Relaxed point defects in SrV11As8O35 (P4)

Each is one defect in a periodic cell, named by the atoms that it adds and removes. Nearby atoms may have rearranged, and its site needn't be the most stable one. Unless it was free, the lattice is the bulk crystal's, which may come from another functional.

One As vacancy (As15O70Sr2V22, net moment 1 μB), relaxed in r2SCAN+U:
109
Lattice="0 0 9.1596 12.7525 -0.0007 18.3193 -0.0007 12.7534 18.3193" pbc="T T T"
As 0.625 3.096 5.996
O 2.054 0.405 6.929
V 3.352 1.757 7.451
O 3.64 1.724 9.034
As 0.567 3.368 10.229
O 2.068 0.435 10.639
O 4.502 0.365 11.252
O 1.978 3.236 11.343
V 0.011 6.539 11.558
V 3.09 1.677 11.729
O 4.42 3.151 11.69
V 3.147 4.637 11.972
O 0.02 6.521 13.14
O 2.527 1.265 13.198
O 3.021 4.7 13.572
As 5.826 3.167 14.827
As 3.15 6.92 14.854
As 9.639 0.588 15.07
O 4.453 5.955 15.647
O 4.487 0.395 15.698
O 6.78 1.929 15.758
O 1.95 5.949 15.828
O 0.454 8.195 15.789
O 4.442 3.213 15.974
O 1.987 3.164 16.347
V 0.022 6.329 16.324
V 8.082 3.195 16.55
V 3.259 4.648 16.552
V 1.806 9.393 16.633
O 0.025 6.323 17.915
O 7.896 3.254 18.144
O 3.39 4.813 18.143
O 1.78 9.227 18.234
As 9.433 0.631 19.536
As 3.196 7.038 19.547
As 5.752 3.206 19.622
O 0.531 10.973 19.598
O 1.9 5.985 20.338
O 0.411 8.157 20.288
O 6.786 1.942 20.447
V 1.358 9.779 20.428
O 3.1 10.801 20.421
O 6.758 4.467 20.488
O 4.418 6.037 20.504
O 9.564 1.962 20.734
O 3.017 8.4 20.677
O 9.571 4.459 20.793
V 6.362 6.405 20.937
V 11.073 3.214 21.065
V 4.488 9.604 21.109
V 8.133 3.201 21.196
Sr 0.255 12.666 21.415
O 1.057 10.226 21.97
O 6.394 6.395 22.53
O 11.301 3.055 22.648
O 4.53 9.68 22.711
O 8.065 3.168 22.801
As 7.016 9.578 24.004
As 9.628 5.754 24.067
As 3.109 12.104 24.268
O 6.01 8.297 24.788
O 6.784 4.43 24.856
O 8.343 6.752 24.859
O 6.004 10.79 24.902
O 12.356 4.448 25.011
O 0.507 10.65 25.091
O 12.333 1.98 25.239
V 6.392 6.367 25.239
O 3.256 8.283 25.19
O 9.544 4.418 25.268
O 9.561 1.925 25.445
O 3.218 10.756 25.465
V 9.55 8.065 25.73
V 4.712 9.502 25.664
V 10.984 3.241 25.821
Sr 0.029 12.59 26.567
O 6.37 6.391 26.824
O 9.425 7.909 27.319
O 4.909 9.421 27.258
O 11.024 3.35 27.431
As 3.453 12.157 28.436
As 9.53 5.781 28.725
As 6.945 9.574 28.761
O 12.392 2.06 29.354
O 12.381 4.579 29.531
O 10.823 6.782 29.547
O 8.296 6.804 29.598
O 5.936 8.334 29.641
O 5.915 10.838 29.557
O 10.751 9.659 29.861
O 8.287 9.646 30.011
V 6.38 12.75 30.083
V 9.696 10.966 30.173
V 9.588 8.179 30.295
O 6.387 12.742 31.676
O 9.789 11.19 31.765
O 9.647 8.019 31.889
As 12.157 9.518 33.405
O 8.301 12.315 34.078
O 10.848 6.745 34.155
O 10.768 12.286 34.288
O 8.342 9.519 34.377
V 6.39 12.735 34.482
O 10.844 9.527 34.637
V 9.507 10.975 34.938
O 6.371 12.732 36.071
O 9.416 11.115 36.538
O 10.725 12.371 38.628
O 8.246 12.342 38.725
